Relaxed structures: Cmcm CaPtO3(010) on P-3m1 SnS2(0001)

2 cells of CaPtO3(010) on 4 of SnS2(0001), with [100] along [1-100]; the film is strained by +1.0% and −0.4% in the plane and −0.2% along its normal. The learned potential PET-MAD placed the film on the substrate, for up to three pairs of terminations. DFT then relaxed up to 6 Å on each side of the interface, with the rest of the substrate held and the rest of the film rigid, and the same atoms of each slab alone.

The interface (20 Ca, 60 O, 20 Pt, 32 S and 16 Sn atoms), relaxed in r2SCAN+rVV10:
148
Lattice="0 6.3461 0 -7.3279 0 0 0 0 60.48" pbc="T T F"
S -5.494 1.06 6.73
S -1.83 1.06 6.73
S -7.326 4.234 6.73
S -3.662 4.234 6.73
Sn -7.326 0.003 8.194
Sn -3.662 0.003 8.194
Sn -5.494 3.176 8.194
Sn -1.83 3.176 8.194
S -3.664 2.118 9.657
S 0 2.118 9.657
S -5.496 5.291 9.657
S -1.832 5.291 9.657
S -5.496 1.058 12.654
S -1.832 1.058 12.654
S -3.664 4.231 12.654
S 0 4.231 12.654
Sn -3.664 0 14.118
Sn 0 0 14.118
Sn -5.496 3.173 14.118
Sn -1.832 3.173 14.118
S -3.664 2.115 15.582
S 0 2.115 15.582
S -5.496 5.288 15.582
S -1.832 5.288 15.582
S -5.496 1.058 18.583
S -1.832 1.058 18.583
S -3.664 4.231 18.583
S 0 4.231 18.583
Sn -3.664 0 20.046
Sn 0 0 20.046
Sn -5.496 3.173 20.046
Sn -1.832 3.173 20.046
S -3.664 2.115 21.51
S 0 2.115 21.51
S -5.496 5.288 21.51
S -1.832 5.288 21.51
S -1.87 3.148 24.518
S -7.325 6.324 24.525
S -3.698 0.072 24.554
S -5.506 3.251 24.557
Sn -7.325 2.097 25.915
Sn -1.874 5.264 25.907
Sn -3.726 2.176 26.044
Sn -5.476 5.352 26.058
S -5.562 1.1 27.533
S -1.838 1.067 27.457
S -0.044 4.242 27.469
S -3.63 4.267 27.533
Ca -1.01 2.666 29.768
Ca -1 5.835 29.768
O -6.218 2.665 30.748
O -3.126 2.663 30.746
O -6.214 5.837 30.747
O -3.121 5.837 30.749
O -1.001 1.078 31.217
O -1.01 4.25 31.22
Pt -6.465 1.078 31.975
Pt -2.869 1.078 31.974
Pt -2.875 4.25 31.975
Pt -6.47 4.251 31.974
O -4.667 1.078 32.783
O -4.672 4.251 32.783
O -6.818 2.664 33.237
O -2.522 2.664 33.237
O -6.818 5.838 33.236
O -2.522 5.836 33.236
Ca -1.006 1.077 34.395
Ca -4.67 2.664 34.434
Ca -1.006 4.25 34.395
Ca -4.67 5.837 34.434
O -6.168 1.082 35.603
O -3.173 1.073 35.602
O -3.173 4.247 35.602
O -6.168 4.255 35.603
O -1.006 2.663 36.042
O -1.006 5.836 36.042
Pt -6.502 2.664 36.867
Pt -2.839 2.665 36.867
Pt -6.502 5.837 36.867
Pt -2.839 5.838 36.867
O -4.67 2.669 37.692
O -4.67 5.842 37.692
O -6.837 1.072 38.131
O -2.506 1.084 38.132
O -6.837 4.245 38.131
O -2.506 4.258 38.132
Ca -4.671 1.081 39.335
Ca -1.008 2.664 39.316
Ca -4.671 4.254 39.335
Ca -1.008 5.837 39.316
O -6.168 2.669 40.52
O -3.173 2.66 40.519
O -6.168 5.842 40.52
O -3.173 5.833 40.519
O -1.006 1.076 40.958
O -1.006 4.249 40.958
Pt -6.502 1.077 41.783
Pt -2.839 1.079 41.784
Pt -6.502 4.25 41.783
Pt -2.839 4.252 41.784
O -4.67 1.082 42.609
O -4.67 4.255 42.609
O -6.837 2.659 43.047
O -2.506 2.671 43.048
O -6.837 5.832 43.047
O -2.506 5.844 43.048
Ca -1.008 1.077 44.233
Ca -1.008 4.25 44.233
Ca -4.671 2.668 44.252
Ca -4.671 5.841 44.252
O -6.168 1.082 45.437
O -3.173 1.073 45.435
O -3.173 4.247 45.435
O -6.168 4.255 45.437
O -1.006 2.663 45.875
O -1.006 5.836 45.875
Pt -6.502 2.664 46.7
Pt -2.839 2.665 46.7
Pt -6.502 5.837 46.7
Pt -2.839 5.838 46.7
O -4.67 2.669 47.525
O -4.67 5.842 47.525
O -6.837 1.072 47.964
O -2.506 1.084 47.965
O -6.837 4.245 47.964
O -2.506 4.258 47.965
Ca -1.008 2.664 49.143
Ca -1.008 5.837 49.143
Ca -4.671 1.082 49.179
Ca -4.671 4.255 49.179
O -6.211 2.665 50.346
O -3.131 2.666 50.346
O -6.211 5.838 50.346
O -3.131 5.839 50.346
O -1.006 1.077 50.802
O -1.006 4.25 50.802
Pt -6.55 1.078 51.62
Pt -2.791 1.079 51.621
Pt -6.55 4.252 51.62
Pt -2.791 4.252 51.621
O -4.671 1.075 52.358
O -4.671 4.248 52.358
O -6.783 2.665 52.887
O -2.563 2.667 52.888
O -6.783 5.838 52.887
O -2.563 5.84 52.888
Ca -4.672 2.663 53.728
Ca -4.672 5.836 53.728

The strained slab of Cmcm CaPtO3(010) alone (20 Ca, 60 O and 20 Pt atoms), relaxed in r2SCAN+rVV10:
100
Lattice="0 6.3461 0 -7.3279 0 0 0 0 38.4" pbc="T T F"
Ca -1.01 2.665 7.29
Ca -1.01 5.838 7.29
O -6.22 2.666 8.108
O -3.129 2.665 8.108
O -6.22 5.839 8.109
O -3.129 5.838 8.109
O -1.01 1.079 8.644
O -1.01 4.252 8.644
Pt -6.459 1.079 9.376
Pt -2.89 1.079 9.376
Pt -6.459 4.252 9.376
Pt -2.89 4.251 9.376
O -4.674 1.079 10.201
O -4.674 4.252 10.201
O -6.803 2.666 10.645
O -2.545 2.665 10.645
O -6.803 5.839 10.645
O -2.545 5.838 10.644
Ca -1.01 1.079 11.812
Ca -1.01 4.252 11.812
Ca -4.674 2.666 11.857
Ca -4.674 5.839 11.857
O -6.171 1.084 13.02
O -3.176 1.076 13.019
O -3.176 4.249 13.019
O -6.171 4.258 13.02
O -1.01 2.665 13.458
O -1.01 5.838 13.458
Pt -6.506 2.666 14.284
Pt -2.842 2.667 14.284
Pt -6.506 5.839 14.284
Pt -2.842 5.841 14.284
O -4.674 2.671 15.109
O -4.674 5.844 15.109
O -6.841 1.074 15.547
O -2.51 1.087 15.548
O -6.841 4.247 15.547
O -2.51 4.26 15.548
Ca -1.012 2.666 16.733
Ca -1.012 5.839 16.733
Ca -4.674 1.083 16.752
Ca -4.674 4.257 16.752
O -6.171 2.671 17.936
O -3.176 2.662 17.935
O -6.171 5.844 17.936
O -3.176 5.835 17.935
O -1.01 1.078 18.375
O -1.01 4.251 18.375
Pt -6.506 1.08 19.2
Pt -2.842 1.081 19.2
Pt -6.506 4.253 19.2
Pt -2.842 4.254 19.2
O -4.674 1.084 20.025
O -4.674 4.257 20.025
O -6.841 2.661 20.464
O -2.51 2.673 20.465
O -6.841 5.834 20.464
O -2.51 5.846 20.465
Ca -1.012 1.08 21.649
Ca -1.012 4.253 21.649
Ca -4.674 2.67 21.668
Ca -4.674 5.843 21.668
O -6.171 1.084 22.853
O -3.176 1.076 22.852
O -3.176 4.249 22.852
O -6.171 4.258 22.853
O -1.01 2.665 23.291
O -1.01 5.838 23.291
Pt -6.506 2.666 24.116
Pt -2.842 2.667 24.117
Pt -6.506 5.839 24.116
Pt -2.842 5.841 24.117
O -4.674 2.671 24.942
O -4.674 5.844 24.942
O -6.841 1.074 25.38
O -2.51 1.087 25.381
O -6.841 4.247 25.38
O -2.51 4.26 25.381
Ca -4.675 1.084 26.595
Ca -1.012 2.666 26.56
Ca -4.675 4.257 26.595
Ca -1.012 5.839 26.56
O -6.215 2.667 27.762
O -3.135 2.668 27.762
O -6.215 5.84 27.762
O -3.135 5.841 27.762
O -1.01 1.079 28.218
O -1.01 4.252 28.218
Pt -6.553 1.081 29.037
Pt -2.795 1.082 29.037
Pt -6.553 4.254 29.037
Pt -2.795 4.255 29.037
O -4.675 1.078 29.775
O -4.675 4.251 29.775
O -6.787 2.667 30.303
O -2.567 2.669 30.305
O -6.787 5.84 30.303
O -2.567 5.842 30.305
Ca -4.676 2.665 31.144
Ca -4.676 5.838 31.144

The interface (20 Ca, 60 O, 20 Pt, 32 S and 16 Sn atoms), relaxed in r2SCAN+rVV10:
148
Lattice="0 6.3461 0 -7.3279 0 0 0 0 60.48" pbc="T T F"
S -5.494 1.06 6.89
S -1.83 1.06 6.89
S -7.326 4.234 6.89
S -3.662 4.234 6.89
Sn -7.326 0.003 8.354
Sn -3.662 0.003 8.354
Sn -5.494 3.176 8.354
Sn -1.83 3.176 8.354
S -3.664 2.118 9.817
S 0 2.118 9.817
S -5.496 5.291 9.817
S -1.832 5.291 9.817
S -5.496 1.058 12.814
S -1.832 1.058 12.814
S -3.664 4.231 12.814
S 0 4.231 12.814
Sn -3.664 0 14.278
Sn 0 0 14.278
Sn -5.496 3.173 14.278
Sn -1.832 3.173 14.278
S -3.664 2.115 15.742
S 0 2.115 15.742
S -5.496 5.288 15.742
S -1.832 5.288 15.742
S -5.496 1.058 18.742
S -1.832 1.058 18.742
S -3.664 4.231 18.742
S 0 4.231 18.742
Sn -3.664 0 20.206
Sn 0 0 20.206
Sn -5.496 3.173 20.206
Sn -1.832 3.173 20.206
S -3.664 2.115 21.67
S 0 2.115 21.67
S -5.496 5.288 21.67
S -1.832 5.288 21.67
S -5.462 1.044 24.619
S 0 4.221 24.621
S -3.642 4.309 24.65
S -1.816 1.14 24.651
Sn -5.454 3.159 26.015
Sn -0.006 6.336 26.023
Sn -3.61 0.068 26.138
Sn -1.847 3.243 26.145
S -7.254 2.148 27.579
S -3.675 2.166 27.618
S -5.525 5.32 27.574
S -1.787 5.341 27.621
Ca -6.345 0.584 29.956
Ca -6.35 3.756 29.956
O -4.896 2.172 30.814
O -0.482 2.173 30.821
O -4.885 5.345 30.82
O -0.471 5.346 30.813
O -2.683 0.586 31.212
O -2.683 3.759 31.212
Pt -4.447 0.586 32.047
Pt -0.918 0.588 32.047
Pt -4.448 3.76 32.047
Pt -0.918 3.759 32.047
O -6.347 0.587 32.83
O -6.347 3.76 32.83
O -4.131 2.173 33.304
O -1.235 2.174 33.304
O -4.131 5.346 33.304
O -1.234 5.346 33.304
Ca -2.683 0.587 34.503
Ca -6.345 2.174 34.459
Ca -2.683 3.76 34.503
Ca -6.348 5.347 34.459
O -4.849 0.583 35.684
O -0.516 0.592 35.685
O -4.849 3.756 35.684
O -0.516 3.765 35.685
O -2.683 2.172 36.124
O -2.683 5.346 36.124
Pt -4.515 2.175 36.949
Pt -0.851 2.174 36.949
Pt -4.515 5.348 36.949
Pt -0.851 5.347 36.949
O -6.346 2.179 37.774
O -6.346 5.352 37.774
O -4.182 0.594 38.214
O -1.186 0.582 38.213
O -4.182 3.767 38.214
O -1.186 3.755 38.213
Ca -6.347 0.591 39.417
Ca -2.684 2.174 39.398
Ca -6.347 3.764 39.417
Ca -2.684 5.347 39.398
O -4.849 2.17 40.6
O -0.516 2.179 40.602
O -4.849 5.343 40.6
O -0.516 5.352 40.602
O -2.683 0.586 41.04
O -2.683 3.759 41.04
Pt -4.515 0.589 41.865
Pt -0.851 0.587 41.865
Pt -4.515 3.762 41.865
Pt -0.851 3.76 41.865
O -6.346 0.592 42.69
O -6.346 3.765 42.69
O -4.182 2.181 43.13
O -1.186 2.168 43.129
O -1.186 5.341 43.129
O -4.182 5.354 43.13
Ca -2.684 0.587 44.314
Ca -6.347 2.178 44.334
Ca -2.684 3.76 44.314
Ca -6.347 5.351 44.334
O -4.849 0.583 45.517
O -0.516 0.592 45.518
O -4.849 3.756 45.517
O -0.516 3.765 45.518
O -2.683 2.172 45.957
O -2.683 5.346 45.957
Pt -4.515 2.175 46.782
Pt -0.851 2.174 46.782
Pt -4.515 5.348 46.782
Pt -0.851 5.347 46.782
O -6.346 2.179 47.607
O -6.346 5.352 47.607
O -4.182 0.594 48.047
O -1.186 0.582 48.046
O -4.182 3.767 48.047
O -1.186 3.755 48.046
Ca -6.347 0.592 49.199
Ca -6.347 3.765 49.199
Ca -2.684 2.174 49.277
Ca -2.684 5.347 49.277
O -4.904 2.176 50.447
O -0.462 2.176 50.447
O -4.904 5.349 50.447
O -0.462 5.349 50.447
O -2.683 0.586 50.929
O -2.683 3.759 50.929
Pt -4.606 0.589 51.69
Pt -0.76 0.59 51.69
Pt -4.606 3.762 51.69
Pt -0.76 3.763 51.69
O -6.347 0.589 52.535
O -6.347 3.762 52.535
O -1.206 2.177 52.949
O -1.206 5.35 52.949
O -4.162 2.177 52.953
O -4.162 5.35 52.953
Ca -2.683 0.591 53.586
Ca -2.683 3.764 53.586

The strained slab of Cmcm CaPtO3(010) alone (20 Ca, 60 O and 20 Pt atoms), relaxed in r2SCAN+rVV10:
100
Lattice="0 6.3461 0 -7.3279 0 0 0 0 38.4" pbc="T T F"
Ca -6.344 0.591 7.524
Ca -6.344 3.764 7.525
O -4.86 2.177 8.123
O -0.5 2.178 8.123
O -4.86 5.35 8.123
O -0.5 5.351 8.123
O -2.68 0.591 8.501
O -2.68 3.764 8.501
Pt -4.405 0.591 9.384
Pt -0.956 0.591 9.384
Pt -4.404 3.764 9.384
Pt -0.956 3.764 9.384
O -6.344 0.591 10.155
O -6.344 3.764 10.155
O -4.11 2.177 10.629
O -1.25 2.178 10.63
O -4.11 5.35 10.63
O -1.25 5.351 10.63
Ca -6.344 2.178 11.781
Ca -6.344 5.351 11.781
Ca -2.68 0.59 11.863
Ca -2.68 3.763 11.863
O -4.847 0.587 13.018
O -0.514 0.596 13.02
O -4.847 3.76 13.018
O -0.514 3.769 13.02
O -2.68 2.176 13.458
O -2.68 5.349 13.458
Pt -4.513 2.179 14.284
Pt -0.848 2.178 14.283
Pt -4.513 5.352 14.284
Pt -0.848 5.351 14.283
O -6.344 2.182 15.109
O -6.344 5.355 15.109
O -4.18 0.598 15.548
O -1.183 0.586 15.547
O -4.18 3.771 15.548
O -1.183 3.759 15.547
Ca -2.682 2.178 16.733
Ca -2.682 5.351 16.733
Ca -6.345 0.595 16.752
Ca -6.345 3.768 16.752
O -4.847 2.174 17.935
O -0.514 2.182 17.936
O -4.847 5.347 17.935
O -0.514 5.355 17.936
O -2.68 0.59 18.375
O -2.68 3.763 18.375
Pt -4.513 0.592 19.2
Pt -0.848 0.591 19.2
Pt -4.513 3.765 19.2
Pt -0.848 3.764 19.2
O -6.344 0.596 20.025
O -6.344 3.769 20.025
O -4.18 2.185 20.465
O -1.183 2.172 20.464
O -1.183 5.345 20.464
O -4.18 5.358 20.465
Ca -2.682 0.591 21.649
Ca -2.682 3.764 21.649
Ca -6.345 2.182 21.668
Ca -6.345 5.355 21.668
O -4.847 0.587 22.851
O -0.514 0.596 22.853
O -4.847 3.76 22.851
O -0.514 3.769 22.853
O -2.68 2.176 23.291
O -2.68 5.349 23.291
Pt -4.513 2.179 24.117
Pt -0.848 2.178 24.116
Pt -4.513 5.352 24.117
Pt -0.848 5.351 24.116
O -6.344 2.182 24.942
O -6.344 5.355 24.942
O -4.18 0.598 25.381
O -1.183 0.586 25.38
O -4.18 3.771 25.381
O -1.183 3.759 25.38
Ca -6.345 0.596 26.533
Ca -6.345 3.769 26.533
Ca -2.682 2.177 26.611
Ca -2.682 5.35 26.611
O -4.901 2.18 27.782
O -0.46 2.18 27.782
O -4.901 5.353 27.782
O -0.46 5.353 27.782
O -2.681 0.589 28.263
O -2.681 3.762 28.263
Pt -4.603 0.593 29.025
Pt -0.757 0.593 29.024
Pt -4.603 3.766 29.025
Pt -0.757 3.767 29.024
O -6.345 0.593 29.87
O -6.345 3.766 29.87
O -4.16 2.181 30.288
O -1.204 2.18 30.284
O -4.16 5.354 30.288
O -1.204 5.353 30.284
Ca -2.681 0.595 30.92
Ca -2.681 3.768 30.92

The interface (20 Ca, 60 O, 20 Pt, 32 S and 16 Sn atoms), relaxed in r2SCAN+rVV10:
148
Lattice="0 6.3461 0 -7.3279 0 0 0 0 64" pbc="T T F"
S -5.494 1.06 7.021
S -1.83 1.06 7.021
S -7.326 4.234 7.021
S -3.662 4.234 7.021
Sn -7.326 0.003 8.485
Sn -3.662 0.003 8.485
Sn -5.494 3.176 8.485
Sn -1.83 3.176 8.485
S -3.664 2.118 9.948
S 0 2.118 9.948
S -5.496 5.291 9.948
S -1.832 5.291 9.948
S -5.496 1.058 12.946
S -1.832 1.058 12.946
S -3.664 4.231 12.946
S 0 4.231 12.946
Sn -3.664 0 14.409
Sn 0 0 14.409
Sn -5.496 3.173 14.409
Sn -1.832 3.173 14.409
S -3.664 2.115 15.873
S 0 2.115 15.873
S -5.496 5.288 15.873
S -1.832 5.288 15.873
S -5.496 1.058 18.874
S -1.832 1.058 18.874
S -3.664 4.231 18.874
S 0 4.231 18.874
Sn -3.664 0 20.337
Sn 0 0 20.337
Sn -5.496 3.173 20.337
Sn -1.832 3.173 20.337
S -3.664 2.115 21.801
S 0 2.115 21.801
S -5.496 5.288 21.801
S -1.832 5.288 21.801
S -5.443 1.004 24.828
S -1.779 1.019 24.826
S -7.265 4.179 24.832
S -3.619 4.169 24.831
Sn -5.446 3.119 26.303
Sn -1.774 3.121 26.298
Sn -7.27 6.301 26.291
Sn -3.61 6.291 26.282
S -1.775 5.231 27.72
S -7.271 2.06 27.768
S -3.617 2.056 27.764
S -5.435 5.239 27.77
O -1.911 0.428 30.133
O -1.913 3.59 30.133
Pt -2.167 2.009 31.271
Pt -2.16 5.182 31.271
O -0.488 2.004 32.242
O -0.478 5.177 32.241
O -2.74 0.414 32.557
O -2.74 3.601 32.557
Ca -0.555 0.418 33.717
Ca -3.921 2.006 33.728
Ca -0.555 3.591 33.717
Ca -3.928 5.179 33.731
O -6.237 2.009 34.859
O -6.238 5.182 34.859
O -1.921 2.002 34.97
O -1.923 5.175 34.97
O -4.104 0.42 35.348
O -4.104 3.591 35.348
Pt -5.935 0.423 36.153
Pt -2.276 0.415 36.198
Pt -5.935 3.596 36.153
Pt -2.276 3.589 36.198
O -0.446 0.423 36.995
O -0.446 3.596 36.995
O -5.609 2.012 37.435
O -2.613 1.999 37.434
O -5.609 5.185 37.435
O -2.613 5.173 37.434
Ca -4.112 0.418 38.619
Ca -0.446 2.009 38.638
Ca -4.112 3.591 38.619
Ca -0.446 5.182 38.638
O -6.276 0.414 39.822
O -1.943 0.423 39.823
O -6.276 3.587 39.822
O -1.943 3.596 39.823
O -4.11 2.003 40.261
O -4.11 5.176 40.261
Pt -5.942 2.006 41.087
Pt -2.278 2.005 41.087
Pt -5.942 5.179 41.087
Pt -2.278 5.178 41.087
O -0.446 2.009 41.912
O -0.446 5.183 41.912
O -5.609 0.425 42.351
O -2.613 0.413 42.35
O -5.609 3.598 42.351
O -2.613 3.586 42.35
Ca -4.112 2.005 43.536
Ca -4.112 5.178 43.536
Ca -0.446 0.422 43.555
Ca -0.446 3.595 43.555
O -6.276 2.001 44.738
O -1.943 2.01 44.739
O -6.276 5.174 44.738
O -1.943 5.183 44.739
O -4.11 0.417 45.178
O -4.11 3.59 45.178
Pt -5.942 0.42 46.003
Pt -2.278 0.418 46.003
Pt -5.942 3.593 46.003
Pt -2.278 3.591 46.003
O -0.446 0.423 46.828
O -0.446 3.596 46.828
O -5.609 2.012 47.268
O -2.613 1.999 47.267
O -5.609 5.185 47.268
O -2.613 5.173 47.267
Ca -4.112 0.418 48.452
Ca -0.446 2.009 48.471
Ca -4.112 3.591 48.452
Ca -0.446 5.182 48.471
O -6.276 0.414 49.654
O -1.943 0.423 49.656
O -6.276 3.587 49.654
O -1.943 3.596 49.656
O -4.11 2.003 50.094
O -4.11 5.176 50.094
Pt -5.936 2.003 50.891
Pt -2.275 2.008 50.935
Pt -5.936 5.176 50.891
Pt -2.275 5.181 50.935
O -0.439 2.004 51.738
O -0.439 5.177 51.738
O -5.587 0.417 52.131
O -5.587 3.59 52.131
O -2.567 0.421 52.238
O -2.567 3.594 52.238
Ca -0.279 0.418 53.322
Ca -0.279 3.591 53.322
Ca -4.221 2.002 53.362
Ca -4.221 5.175 53.362
O -6.407 2.008 54.564
O -6.407 5.181 54.564
O -4.108 0.414 54.879
O -4.108 3.587 54.879
Pt -5.816 0.423 55.827
Pt -5.816 3.596 55.827
O -5.657 2.006 56.968
O -5.657 5.179 56.968

The strained slab of Cmcm CaPtO3(010) alone (20 Ca, 60 O and 20 Pt atoms), relaxed in r2SCAN+rVV10:
100
Lattice="0 6.3461 0 -7.3279 0 0 0 0 40.32" pbc="T T F"
O -1.985 0.408 6.739
O -1.985 3.581 6.739
Pt -2.192 1.996 7.884
Pt -2.192 5.169 7.884
O -0.504 1.991 8.847
O -0.505 5.164 8.847
O -2.744 0.408 9.175
O -2.744 3.581 9.175
Ca -0.563 0.405 10.325
Ca -0.563 3.578 10.325
Ca -3.929 1.994 10.351
Ca -3.929 5.167 10.351
O -6.242 1.998 11.472
O -6.242 5.171 11.472
O -1.925 1.991 11.586
O -1.925 5.164 11.586
O -4.109 0.408 11.965
O -4.109 3.581 11.965
Pt -5.941 0.412 12.768
Pt -2.279 0.405 12.815
Pt -5.941 3.585 12.768
Pt -2.279 3.578 12.815
O -0.451 0.412 13.611
O -0.451 3.585 13.611
O -2.618 1.989 14.049
O -2.618 5.162 14.049
O -5.614 2.001 14.05
O -5.614 5.174 14.05
Ca -4.117 0.407 15.235
Ca -4.117 3.58 15.235
Ca -0.451 1.998 15.254
Ca -0.451 5.171 15.254
O -6.281 0.403 16.437
O -1.948 0.412 16.438
O -6.281 3.576 16.437
O -1.948 3.585 16.438
O -4.115 1.993 16.877
O -4.115 5.166 16.877
Pt -5.947 1.995 17.702
Pt -2.283 1.994 17.702
Pt -5.947 5.168 17.702
Pt -2.283 5.167 17.702
O -0.451 1.999 18.527
O -0.451 5.172 18.527
O -5.614 0.414 18.967
O -2.618 0.402 18.966
O -5.614 3.587 18.967
O -2.618 3.575 18.966
Ca -0.451 0.411 20.17
Ca -4.117 1.994 20.151
Ca -0.451 3.584 20.17
Ca -4.117 5.167 20.151
O -6.281 1.99 21.354
O -1.948 1.999 21.355
O -6.281 5.163 21.354
O -1.948 5.172 21.355
O -4.115 0.406 21.793
O -4.115 3.579 21.793
Pt -5.947 0.409 22.619
Pt -2.283 0.407 22.619
Pt -5.947 3.582 22.619
Pt -2.283 3.58 22.619
O -0.451 0.412 23.444
O -0.451 3.585 23.444
O -5.614 2.001 23.883
O -2.618 1.989 23.882
O -5.614 5.174 23.883
O -2.618 5.162 23.882
Ca -4.117 0.407 25.068
Ca -0.451 1.998 25.087
Ca -4.117 3.58 25.068
Ca -0.451 5.171 25.087
O -6.281 0.403 26.27
O -1.948 0.412 26.271
O -6.281 3.576 26.27
O -1.948 3.585 26.271
O -4.115 1.993 26.71
O -4.115 5.166 26.71
Pt -5.941 1.992 27.506
Pt -5.941 5.165 27.506
Pt -2.28 1.997 27.55
Pt -2.28 5.17 27.55
O -0.445 1.993 28.354
O -0.445 5.166 28.354
O -5.592 0.406 28.747
O -5.592 3.579 28.747
O -2.572 0.41 28.854
O -2.572 3.584 28.854
Ca -0.284 0.407 29.937
Ca -0.284 3.58 29.937
Ca -4.226 1.991 29.978
Ca -4.226 5.164 29.978
O -6.412 1.997 31.18
O -6.412 5.17 31.18
O -4.113 0.403 31.495
O -4.113 3.576 31.495
Pt -5.821 0.413 32.442
Pt -5.821 3.586 32.442
O -5.662 1.996 33.583
O -5.662 5.169 33.583
